Relaxed crystal structures

Te7O6F30 (R-3), relaxed in r2SCAN+rVV10:
{"group": "R-3", "cell": {"a": 8.507, "c": 27.091}, "sites": [["Te", "3a", 0, 0, 0], ["Te", "18f", 0.0025, 0.3256, 0.0818], ["O", "18f", 0.0968, 0.8824, 0.9599], ["F", "18f", 0.0907, 0.5404, 0.4518], ["F", "18f", 0.0929, 0.8594, 0.291], ["F", "18f", 0.094, 0.5253, 0.1222], ["F", "18f", 0.1065, 0.5598, 0.2879], ["F", "18f", 0.1027, 0.2275, 0.123]]}
